Relaxed structures from a DFT study of these cases:
- an O vacancy with added N near the interface of amorphous Al2O3 on amorphous InGaZnO4
- an O vacancy near the interface of amorphous Al2O3 on amorphous InGaZnO4

They can include metastable forms and reference structures, such as a clean host or a free molecule. Learned potentials proposed many of the starting structures, and made any amorphous part.

A periodic cell (Al52Ga20In20NO157Zn20, charge -1), relaxed in r2SCAN:
270
Lattice="11 0 0 0 11 0 0 0 25.6374" pbc="T T T"
O 7.638 9.513 0.174
O 0.327 9.972 0.246
Ga 8.286 3.788 0.317
In 2.536 3.991 0.465
Zn 7.129 0.325 0.708
Zn 3.578 0.722 0.731
O 5.717 7.209 0.654
In 9.459 9.134 1.048
Ga 5.715 5.297 1.059
O 8.934 5.385 1.064
In 3.57 7.409 1.075
O 5.911 3.259 1.173
In 10.939 6.205 1.19
O 1.442 7.829 1.175
O 3.863 5.373 1.304
O 9.05 2.712 1.613
O 0.304 1.042 1.712
O 3.101 2.43 1.657
Zn 10.965 2.947 1.663
Zn 1.559 9.755 1.884
O 0.885 4.542 2.131
O 6.027 0.321 2.308
O 8.78 10.626 2.413
N 3.007 10.862 2.351
O 9.638 7.561 2.502
Ga 5.777 2.119 2.564
O 6.324 5.582 2.861
Zn 8.399 5.84 2.935
Ga 10.342 0.312 3.079
O 4.166 7.808 3.052
Ga 2.744 1.676 3.361
Zn 8.842 2.889 3.525
O 0.327 9.733 3.526
O 0.999 6.662 3.698
In 4.106 9.937 3.805
O 7.125 2.169 3.864
O 4.544 2.547 3.895
Zn 4.91 4.587 3.899
Ga 1.317 4.777 3.945
Ga 10.718 7.967 3.959
In 7.313 10.916 4.081
O 1.517 2.889 4.172
O 9.317 4.6 4.212
Zn 2.805 7.081 4.261
In 5.931 7.317 4.26
O 10.024 1.449 4.482
O 3.168 5.141 4.538
O 5.938 9.387 4.529
O 2.824 0.518 4.931
O 7.844 6.899 4.953
Zn 1.439 10.148 5.126
O 2.814 8.756 5.212
O 8.68 10.015 5.416
Ga 5.762 2.44 5.451
O 6.132 4.283 5.481
Zn 0.234 2.799 5.654
O 10.592 8.066 5.757
O 6.612 0.898 5.947
O 0.863 4.854 5.89
In 8.237 4.987 5.917
O 4.966 6.805 6.096
In 9.651 0.511 6.445
In 2.82 4.099 6.435
In 8.6 8.204 6.536
O 4.263 2.47 6.643
Zn 0.244 6.484 6.709
Zn 2.928 0.959 6.839
O 0.588 10.675 6.783
O 9.767 2.59 7.029
In 3.804 8.239 6.989
O 1.573 2.515 7.17
Zn 5.636 5.369 7.315
O 4.218 10.331 7.306
O 9.343 6.277 7.356
O 7.404 4.376 7.747
O 1.657 7.646 7.66
In 6.351 10.796 7.658
O 7.03 8.785 7.797
Ga 0.733 9.27 7.944
O 3.988 4.569 8.134
O 8.411 0.387 8.154
In 8.093 2.528 8.506
Ga 4.425 2.698 8.58
O 6.086 1.849 8.683
In 0.246 3.028 8.748
O 10.058 9.023 8.711
Zn 8.476 5.498 8.996
O 3.341 1.137 9.057
O 4.158 8.302 9.081
O 5.941 6.108 9.209
Ga 3.866 10.219 9.195
O 1.933 9.76 9.34
O 10.917 1.164 9.641
O 9.429 3.81 9.623
Zn 2.197 7.626 9.627
In 6.293 8.133 9.652
O 5.687 10.351 9.836
Zn 1.66 0.562 10.034
O 1.672 3.88 10.002
In 9.366 10.888 9.988
Ga 4.628 5.278 10.196
O 8.282 7.024 10.244
Ga 9.938 7.87 10.197
O 4.526 3.403 10.392
O 0.456 6.92 10.438
Zn 6.134 1.229 10.565
O 8.08 1.477 10.594
O 3.167 6.384 10.749
Ga 2.868 3.003 11.192
O 9.712 9.348 11.348
In 1.197 5.307 11.6
O 2.195 1.378 11.677
In 9.227 2.83 11.683
O 3.395 9.326 11.809
O 5.421 5.893 11.934
Ga 4.226 7.47 11.947
Zn 7.489 6.226 11.954
O 5.906 8.448 11.969
O 5.231 1.191 12.239
O 10.977 3.652 12.266
Zn 5.026 10.293 12.343
O 8.143 4.503 12.394
O 2.823 4.215 12.551
O 10.129 1.058 12.776
Ga 0.954 1.259 13.017
Ga 9.799 8.916 13.135
O 8.318 7.705 13.245
Ga 2.309 9.106 13.307
Zn 4.378 4.878 13.374
O 0.565 8.272 13.429
O 3.282 7.339 13.5
Ga 5.937 2.018 13.68
O 0.589 5.601 13.652
O 7.786 2.161 13.789
Ga 6.707 8.418 13.759
O 1.56 10.746 13.892
O 5.882 3.829 14.004
Al 0.081 3.974 14.051
Al 7.773 4.03 14.05
O 6.28 10.174 14.059
O 1.007 2.491 14.344
O 9.51 9.923 14.625
Al 0.675 6.976 14.651
In 9.334 1.061 14.782
O 9.462 3.784 14.846
O 7.49 5.554 15.038
O 3.14 9.228 15.1
O 5.759 7.593 15.222
O 4.149 5.686 15.333
Al 3.675 7.502 15.313
O 5.334 1.435 15.375
O 10.242 7.236 15.628
Al 1.97 10.44 15.626
O 2.005 6.774 15.746
Al 6.215 10.92 15.657
O 3.097 3.393 15.84
Al 5.847 5.674 15.814
Al 8.674 6.483 16.028
Al 1.435 2.516 16.087
O 0.695 4.261 16.101
Al 2.486 5.047 16.081
Al 9.861 8.971 16.094
O 7.851 0.309 16.227
O 2.27 0.988 16.318
Al 4.622 2.749 16.41
O 8.211 8.229 16.365
O 0.506 9.669 16.376
O 10.561 1.87 16.495
Al 9.849 3.576 16.667
O 5.769 4.089 16.773
O 5.561 9.747 16.79
Al 6.533 8.207 16.926
O 8.099 2.811 17.247
O 8.954 5.149 17.192
O 3.991 7.668 17.296
O 6.66 6.379 17.368
Al 7.304 4.329 17.618
O 2.768 10.169 17.728
Al 7.921 1.154 17.776
O 4.321 1.93 17.932
O 2.555 5.219 17.858
Al 4.227 9.313 17.854
O 1.57 2.586 18.069
Al 1.025 9.597 18.086
Al 2.661 1.055 18.153
Al 2.76 6.886 18.333
O 10.343 3.524 18.505
Al 10.907 1.798 18.633
Al 1.179 4.316 18.631
O 1.397 7.956 18.562
O 10.207 9.107 18.55
O 6.51 0.536 18.651
O 6.768 8.505 18.709
O 0.892 0.218 18.835
O 9.342 0.822 18.765
O 0.142 5.76 18.887
Al 7.226 6.792 19.141
Al 9.482 5.058 19.212
O 7.492 4.749 19.332
O 8.965 6.845 19.33
Al 10.718 7.45 19.272
Al 5.141 1.518 19.476
O 4.584 9.354 19.643
Al 9.506 10.312 19.663
Al 6.41 9.973 19.795
O 3.357 0.901 19.904
O 3.477 6.767 19.954
O 1.896 4.269 20.344
O 5.967 6.401 20.34
O 0.469 1.939 20.45
O 6.007 2.814 20.451
O 8.02 10.178 20.521
Al 1.005 0.225 20.721
Al 6.171 4.638 20.779
Al 4.87 7.779 20.753
O 2.089 9.774 20.848
O 5.592 0.36 20.882
O 9.791 4.735 20.949
O 0.13 7.5 21.003
Al 3.784 10.483 20.965
Al 2.969 5.497 21.06
O 10.475 10.393 21.09
Al 1.319 3.025 21.48
O 6.233 8.781 21.471
O 4.402 4.598 21.627
Al 6.617 1.67 21.822
Al 0.082 5.808 21.82
Al 1.687 8.2 21.776
O 3.641 8.287 22.019
O 8.284 2.366 22.236
O 1.856 6.315 22.161
Al 7.612 9.634 22.155
O 7.202 4.889 22.292
Al 8.877 4.22 22.385
O 1.039 0.494 22.535
O 2.72 2.484 22.491
O 0.477 4.023 22.64
O 3.895 10.957 22.776
Al 4.168 3.399 22.913
Al 10.641 10.276 22.881
O 7.002 0.127 23.009
O 9.094 9.105 23.001
O 5.63 2.421 23.119
O 9.818 5.976 23.1
Al 2.501 0.892 23.32
O 0.811 8.892 23.288
O 5.04 6.487 23.595
Al 4.184 7.971 23.648
Al 6.592 5.798 23.699
Al 9.309 7.494 23.784
Al 5.373 10.88 23.781
Al 8.742 1.771 23.861
O 10.028 0.574 24.177
O 9.321 3.59 24.182
O 7.603 7.192 24.197
Al 0.098 4.02 24.33
O 5.4 9.167 24.266
O 4.084 3.54 24.668
O 2.889 8.139 24.818
O 2.175 0.615 24.983
Al 5.724 2.678 25.02
Al 1.083 8.473 25.041
O 6.695 4.632 25.067
O 5.197 0.876 25.241
O 7.532 1.984 25.155
O 0.995 5.252 25.198
O 10.318 7.708 25.238
Al 6.593 8.257 25.219
O 0.582 2.654 25.332
Al 0.465 0.813 25.515

A periodic cell (Al52Ga20In20NO157Zn20, charge +2, net moment 1 μB), relaxed in r2SCAN:
270
Lattice="11 0 0 0 11 0 0 0 25.6374" pbc="T T T"
Ga 8.284 3.716 0.304
O 7.595 9.448 0.272
O 0.319 9.918 0.294
In 2.526 3.992 0.352
Zn 6.979 0.242 0.656
Zn 3.501 0.709 0.735
O 5.736 7.115 0.663
In 3.58 7.272 1.015
Ga 5.746 5.223 1.098
O 8.929 5.317 1.066
In 10.901 6.154 1.147
O 1.45 7.701 1.135
In 9.433 9.104 1.115
O 5.908 3.18 1.202
O 3.879 5.262 1.316
O 3.047 2.408 1.558
O 9.049 2.663 1.625
Zn 10.957 2.941 1.625
O 0.366 1.038 1.728
Zn 1.492 9.521 1.89
O 0.862 4.533 2.199
N 3.016 10.587 2.329
O 5.969 0.242 2.368
O 9.678 7.489 2.548
Ga 5.925 2.069 2.611
O 8.875 10.579 2.551
O 6.414 5.486 2.903
Zn 8.493 5.723 2.96
O 4.335 7.693 2.964
Ga 10.458 0.317 3.134
Ga 2.837 2.193 3.314
In 4.583 9.764 3.416
Zn 8.91 2.814 3.545
O 0.38 9.683 3.529
O 2.627 0.356 3.585
O 1.153 6.787 3.749
O 7.21 2.064 3.923
O 4.615 2.578 3.865
Zn 4.999 4.609 4.014
Ga 1.339 4.928 3.969
Ga 10.738 7.941 4.005
O 9.386 4.508 4.273
Zn 2.978 7.164 4.29
In 6.126 7.2 4.299
In 7.546 10.903 4.252
O 1.672 3.033 4.377
O 6.274 9.25 4.382
O 10.142 1.444 4.55
O 3.229 5.198 4.532
Zn 1.661 10.093 4.969
O 8.003 6.841 5.076
O 3.191 8.957 5.058
Ga 5.691 2.337 5.541
Zn 0.083 2.934 5.632
O 6.151 4.149 5.579
O 8.846 10.115 5.703
O 10.699 8.099 5.797
O 6.453 0.741 5.926
O 0.834 4.898 5.865
In 8.353 4.937 6.01
O 5.052 6.788 6.083
In 2.761 4.013 6.335
O 4.061 2.263 6.544
In 8.73 8.224 6.692
O 0.973 10.714 6.679
In 9.882 0.53 6.782
Zn 0.329 6.511 6.758
O 9.66 2.657 7.043
In 3.977 8.306 6.953
Zn 2.676 0.892 7.164
O 1.435 2.526 7.162
Zn 5.643 5.348 7.356
O 9.467 6.238 7.424
O 4.161 10.375 7.38
O 1.855 7.649 7.543
O 7.421 4.454 7.818
O 6.995 8.765 7.803
Ga 0.867 9.227 7.831
In 6.388 10.804 7.754
O 3.969 4.479 7.981
O 8.411 0.415 8.348
Ga 4.349 2.696 8.512
O 10.156 8.925 8.456
O 6.021 1.887 8.591
In 8.036 2.569 8.55
In 0.215 3.087 8.778
Zn 8.539 5.531 9.046
O 3.283 1.172 9.116
O 4.2 8.29 9.093
O 10.902 1.042 9.264
O 5.897 6.083 9.253
O 1.933 9.731 9.33
Ga 3.853 10.185 9.275
Zn 2.257 7.565 9.551
O 9.434 3.834 9.666
In 6.31 8.124 9.675
O 5.653 10.41 9.89
Zn 1.571 0.516 10.016
O 1.651 3.905 10.015
Ga 9.987 7.94 10.046
O 8.31 7.092 10.213
Ga 4.673 5.258 10.325
O 0.477 6.931 10.336
In 9.355 0.191 10.361
O 4.505 3.391 10.357
Zn 5.978 1.365 10.538
O 7.912 1.709 10.638
O 3.17 6.367 10.764
Ga 2.845 2.987 11.163
O 9.745 9.365 11.247
O 2.103 1.384 11.615
In 1.192 5.351 11.593
In 9.128 2.999 11.723
O 3.4 9.348 11.78
O 5.407 5.893 12.003
Zn 7.508 6.364 11.975
Ga 4.211 7.492 11.955
O 5.908 8.434 11.967
O 5.166 1.225 12.253
O 10.938 3.695 12.287
Zn 5.041 10.314 12.314
O 10.081 1.012 12.398
O 8.112 4.645 12.446
O 2.819 4.196 12.537
Ga 0.865 1.221 12.94
Ga 9.8 8.941 13.052
O 8.301 7.785 13.227
Ga 2.289 9.124 13.272
Zn 4.348 4.864 13.422
O 0.539 8.278 13.374
O 3.242 7.36 13.484
O 0.589 5.616 13.628
Ga 5.946 2.014 13.674
O 7.819 2.197 13.725
Ga 6.684 8.455 13.792
O 1.487 10.744 13.847
O 5.879 3.821 13.996
Al 0.043 4.009 14.095
Al 7.726 4.097 14.079
O 6.252 10.212 14.054
O 0.781 2.387 14.323
O 9.509 10.005 14.522
Al 0.644 7.001 14.62
In 9.302 1.11 14.791
O 9.4 3.826 14.857
O 7.437 5.609 15.052
O 3.085 9.248 15.071
O 5.717 7.629 15.23
O 4.114 5.702 15.315
Al 3.626 7.525 15.306
O 5.335 1.469 15.372
O 10.192 7.268 15.569
Al 1.907 10.448 15.596
O 1.962 6.785 15.727
Al 6.179 10.939 15.669
O 3.045 3.39 15.774
Al 5.802 5.734 15.844
O 0.66 4.255 15.994
Al 2.439 5.051 16.049
Al 8.639 6.515 16.037
Al 9.81 9.014 15.99
Al 1.373 2.505 16.055
O 7.829 0.322 16.217
O 2.22 0.992 16.285
O 8.177 8.282 16.325
Al 4.581 2.776 16.392
O 0.436 9.69 16.357
O 10.495 1.884 16.5
Al 9.779 3.586 16.679
O 5.72 4.131 16.772
O 5.521 9.767 16.799
Al 6.515 8.247 16.941
O 8.052 2.831 17.241
O 8.926 5.175 17.197
O 3.944 7.673 17.278
O 6.646 6.418 17.379
Al 7.26 4.353 17.62
O 2.713 10.171 17.704
Al 7.889 1.167 17.776
O 2.488 5.213 17.826
Al 4.173 9.319 17.846
O 4.276 1.947 17.908
O 1.522 2.588 18.038
Al 2.619 1.055 18.129
Al 0.965 9.597 18.072
Al 2.717 6.88 18.314
O 10.315 3.537 18.497
O 1.354 7.952 18.545
O 6.475 0.549 18.647
Al 10.871 1.798 18.64
O 10.184 9.113 18.594
Al 1.162 4.298 18.66
O 6.762 8.526 18.719
O 0.857 0.219 18.832
O 9.304 0.834 18.775
O 0.127 5.748 18.963
Al 9.444 5.051 19.237
Al 7.203 6.81 19.156
O 7.465 4.753 19.335
O 8.945 6.843 19.349
Al 10.688 7.459 19.272
Al 5.102 1.53 19.455
O 4.55 9.351 19.634
Al 9.466 10.321 19.675
Al 6.379 9.986 19.794
O 3.33 0.906 19.881
O 3.449 6.749 19.93
O 1.906 4.228 20.341
O 5.943 6.402 20.348
O 0.441 1.929 20.451
O 5.974 2.81 20.453
O 7.981 10.193 20.537
Al 0.97 0.209 20.72
Al 4.836 7.776 20.736
Al 6.146 4.634 20.778
O 5.554 0.359 20.879
O 2.074 9.771 20.86
Al 3.763 10.499 20.944
O 9.742 4.707 20.972
Al 2.959 5.478 21.043
O 0.11 7.484 21.018
O 10.444 10.371 21.101
Al 1.32 2.99 21.48
O 6.189 8.779 21.479
O 4.383 4.587 21.639
Al 6.588 1.643 21.802
Al 0.044 5.758 21.834
Al 1.686 8.197 21.784
O 3.61 8.225 22.024
O 1.813 6.294 22.126
O 8.255 2.314 22.232
Al 7.587 9.604 22.156
O 7.166 4.848 22.307
Al 8.822 4.14 22.381
O 1.002 0.477 22.545
O 2.711 2.439 22.495
O 0.477 3.996 22.63
O 3.873 10.913 22.778
Al 4.164 3.352 22.891
Al 10.614 10.245 22.886
O 6.996 0.097 23.031
O 9.068 9.066 23.006
O 5.612 2.357 23.13
O 9.827 5.938 23.143
Al 2.477 0.846 23.319
O 0.79 8.865 23.293
Al 4.184 7.948 23.645
Al 6.567 5.749 23.723
O 5.016 6.45 23.656
Al 9.289 7.459 23.796
Al 5.353 10.845 23.771
Al 8.688 1.675 23.853
O 10.005 0.516 24.209
O 9.29 3.52 24.177
O 7.591 7.14 24.209
Al 0.054 3.978 24.304
O 5.399 9.134 24.292
O 4.081 3.492 24.653
O 2.885 8.125 24.821
O 2.155 0.549 24.991
Al 5.718 2.64 25.023
Al 1.062 8.429 25.029
O 6.68 4.554 25.082
O 7.503 1.915 25.173
O 0.967 5.209 25.181
Al 6.584 8.193 25.233
O 5.163 0.813 25.274
O 0.58 2.626 25.323
O 10.285 7.69 25.263
Al 0.443 0.768 25.531

A periodic cell (Al52Ga20In20NO157Zn20, charge -1), relaxed in r2SCAN:
270
Lattice="11 0 0 0 11 0 0 0 25.6374" pbc="T T T"
O 7.588 9.499 0.184
O 0.267 9.915 0.239
Ga 8.28 3.749 0.299
In 2.584 3.956 0.541
Zn 6.963 0.264 0.694
Zn 3.536 0.447 0.729
O 5.721 7.206 0.654
O 8.976 5.325 1.042
In 9.411 9.081 1.046
Ga 5.682 5.332 1.07
In 10.947 6.126 1.129
In 3.602 7.627 1.135
O 1.345 7.688 1.117
O 5.829 3.243 1.159
O 3.832 5.437 1.307
O 9.054 2.678 1.621
Zn 10.971 2.893 1.644
O 0.367 0.974 1.743
O 3.073 2.172 1.686
N 3.363 9.781 1.686
Zn 1.488 9.628 1.852
O 0.922 4.478 2.166
O 5.937 0.34 2.38
O 9.6 7.524 2.526
O 8.765 10.586 2.454
Ga 5.81 2.16 2.577
O 6.418 5.539 2.842
Zn 8.426 5.795 2.893
Ga 10.33 0.295 3.077
O 4.343 7.573 3.196
Ga 2.85 2.009 3.49
Zn 8.87 2.904 3.527
O 0.34 9.711 3.485
In 4.197 9.85 3.571
O 1.025 6.697 3.734
O 7.147 2.187 3.869
O 4.598 2.713 3.896
Zn 4.97 4.747 3.944
Ga 1.303 4.856 3.981
Ga 10.688 7.952 3.959
In 7.336 10.94 4.122
O 9.359 4.604 4.239
O 1.555 2.994 4.3
Zn 2.847 7.09 4.286
In 6.043 7.351 4.371
O 2.906 0.474 4.529
O 10.064 1.461 4.478
O 3.18 5.153 4.59
O 5.958 9.437 4.557
Zn 1.492 10.126 5.033
O 7.926 6.942 5.053
O 2.889 8.815 5.15
Ga 5.806 2.5 5.471
O 6.184 4.328 5.521
O 8.719 10.052 5.466
Zn 0.18 2.892 5.68
O 10.641 8.115 5.762
O 0.854 4.891 5.942
O 6.656 0.959 5.968
In 8.294 5.028 5.956
O 5.026 6.833 6.176
In 2.816 4.101 6.439
In 9.723 0.538 6.462
O 4.242 2.426 6.588
In 8.679 8.257 6.628
Zn 2.911 0.935 6.691
Zn 0.291 6.54 6.739
O 0.722 10.724 6.71
In 3.839 8.303 6.949
O 9.772 2.619 7.038
O 1.587 2.476 7.138
O 4.17 10.419 7.266
Zn 5.664 5.394 7.374
O 9.412 6.309 7.405
O 1.717 7.697 7.63
In 6.369 10.834 7.655
O 7.448 4.423 7.786
O 7.043 8.827 7.815
Ga 0.788 9.319 7.905
O 4.01 4.533 8.107
O 8.443 0.416 8.155
In 8.1 2.552 8.513
Ga 4.412 2.693 8.561
O 10.094 9.041 8.638
O 6.091 1.883 8.657
In 0.277 3.017 8.748
Zn 8.551 5.506 9.029
O 4.173 8.367 9.046
O 3.366 1.176 9.142
Ga 3.87 10.28 9.17
O 5.933 6.131 9.257
O 1.944 9.786 9.331
O 10.936 1.132 9.573
O 9.467 3.803 9.631
Zn 2.239 7.654 9.604
In 6.283 8.165 9.654
O 5.696 10.396 9.803
O 1.698 3.875 9.988
In 9.356 10.923 10.005
Zn 1.666 0.562 10.062
Ga 9.974 7.89 10.143
O 8.313 7.051 10.232
Ga 4.663 5.28 10.267
O 4.554 3.411 10.396
O 0.485 6.93 10.394
Zn 6.107 1.27 10.553
O 8.063 1.507 10.59
O 3.19 6.407 10.738
Ga 2.893 2.989 11.181
O 9.743 9.358 11.309
In 1.207 5.311 11.58
O 2.186 1.386 11.695
In 9.215 2.849 11.691
O 3.379 9.338 11.816
Zn 7.504 6.255 11.945
O 5.893 8.476 11.949
O 5.426 5.916 11.979
Ga 4.22 7.491 11.956
O 5.215 1.208 12.234
O 10.973 3.666 12.251
O 8.125 4.518 12.379
Zn 4.999 10.315 12.351
O 2.832 4.224 12.522
O 10.115 1.058 12.749
Ga 0.938 1.256 13.021
Ga 9.79 8.923 13.105
O 8.299 7.729 13.213
Ga 2.289 9.108 13.308
Zn 4.359 4.889 13.394
O 0.545 8.271 13.413
O 3.262 7.339 13.496
O 0.595 5.604 13.633
Ga 5.925 2.025 13.68
O 7.776 2.169 13.77
Ga 6.689 8.428 13.751
O 1.532 10.742 13.898
O 5.87 3.834 14.001
Al 0.071 3.984 14.04
Al 7.756 4.043 14.037
O 6.252 10.181 14.052
O 0.993 2.5 14.331
Al 0.655 6.975 14.639
O 9.488 9.924 14.596
In 9.311 1.059 14.768
O 9.446 3.796 14.826
O 7.472 5.566 15.021
O 3.12 9.226 15.093
O 5.739 7.597 15.207
O 4.13 5.687 15.33
Al 3.653 7.501 15.31
O 5.315 1.438 15.37
O 10.214 7.231 15.606
Al 1.952 10.434 15.635
O 1.982 6.773 15.737
Al 6.188 10.918 15.655
O 3.076 3.394 15.829
Al 5.831 5.674 15.806
Al 8.649 6.481 16.029
Al 1.412 2.514 16.075
O 0.672 4.261 16.084
Al 2.46 5.045 16.074
Al 9.835 8.969 16.066
O 7.828 0.299 16.213
O 2.251 0.99 16.306
Al 4.598 2.748 16.406
O 8.189 8.232 16.351
O 0.476 9.662 16.366
O 10.536 1.865 16.463
Al 9.826 3.569 16.65
O 5.748 4.088 16.763
O 5.532 9.742 16.782
Al 6.512 8.207 16.919
O 8.076 2.798 17.227
O 8.928 5.137 17.179
O 3.966 7.658 17.286
O 6.645 6.379 17.352
Al 7.282 4.313 17.611
O 2.736 10.158 17.699
Al 7.896 1.142 17.765
O 2.527 5.209 17.849
Al 4.197 9.304 17.844
O 4.295 1.929 17.926
Al 2.634 1.048 18.144
O 1.54 2.577 18.055
Al 0.992 9.582 18.078
Al 2.736 6.874 18.327
O 10.316 3.509 18.487
O 10.183 9.094 18.546
O 6.481 0.528 18.637
Al 10.883 1.787 18.632
Al 1.152 4.305 18.625
O 1.373 7.944 18.551
O 9.32 0.808 18.748
O 6.742 8.494 18.7
O 0.87 0.206 18.822
O 0.113 5.747 18.871
Al 7.198 6.779 19.135
Al 9.455 5.043 19.203
O 7.466 4.735 19.32
O 8.938 6.83 19.319
Al 10.693 7.435 19.265
Al 5.116 1.508 19.47
O 4.55 9.341 19.628
Al 9.475 10.298 19.653
Al 6.378 9.96 19.787
O 3.33 0.887 19.888
O 3.454 6.74 19.943
O 1.867 4.247 20.334
O 5.942 6.383 20.335
O 0.442 1.918 20.438
O 5.983 2.799 20.449
O 7.987 10.176 20.507
Al 0.975 0.203 20.715
Al 4.839 7.759 20.746
Al 6.147 4.619 20.783
O 2.062 9.756 20.841
O 5.56 0.348 20.87
O 9.768 4.705 20.931
O 0.105 7.476 20.992
Al 3.754 10.47 20.952
Al 2.942 5.474 21.053
O 10.444 10.374 21.078
O 6.202 8.772 21.444
Al 1.292 3.001 21.47
O 4.369 4.57 21.625
Al 6.582 1.656 21.826
Al 0.051 5.783 21.809
Al 1.658 8.177 21.778
O 3.611 8.249 22.008
Al 7.577 9.621 22.137
O 8.253 2.338 22.242
O 1.82 6.281 22.152
O 7.183 4.858 22.29
Al 8.868 4.2 22.386
O 1.004 0.476 22.526
O 2.686 2.467 22.495
O 0.428 3.978 22.63
O 3.863 10.942 22.76
Al 4.13 3.385 22.927
Al 10.603 10.249 22.872
O 6.961 0.102 23.003
O 9.052 9.084 22.974
O 5.596 2.41 23.126
O 9.769 5.949 23.069
Al 2.466 0.868 23.315
O 0.757 8.862 23.271
O 5.015 6.429 23.575
Al 4.129 7.896 23.645
Al 6.573 5.763 23.702
Al 9.266 7.471 23.748
Al 5.333 10.829 23.765
Al 8.706 1.732 23.865
O 9.991 0.531 24.171
O 9.31 3.545 24.185
O 7.566 7.178 24.17
O 5.352 9.116 24.238
Al 0.103 3.917 24.329
O 4.041 3.48 24.693
O 2.811 8.037 24.759
O 2.146 0.564 24.972
Al 5.691 2.638 25.027
Al 1.041 8.39 25.02
O 6.688 4.62 25.087
O 5.189 0.817 25.241
O 7.5 1.966 25.17
O 1.008 5.127 25.195
O 10.247 7.669 25.209
Al 6.561 8.238 25.195
O 0.547 2.564 25.351
Al 0.443 0.739 25.518
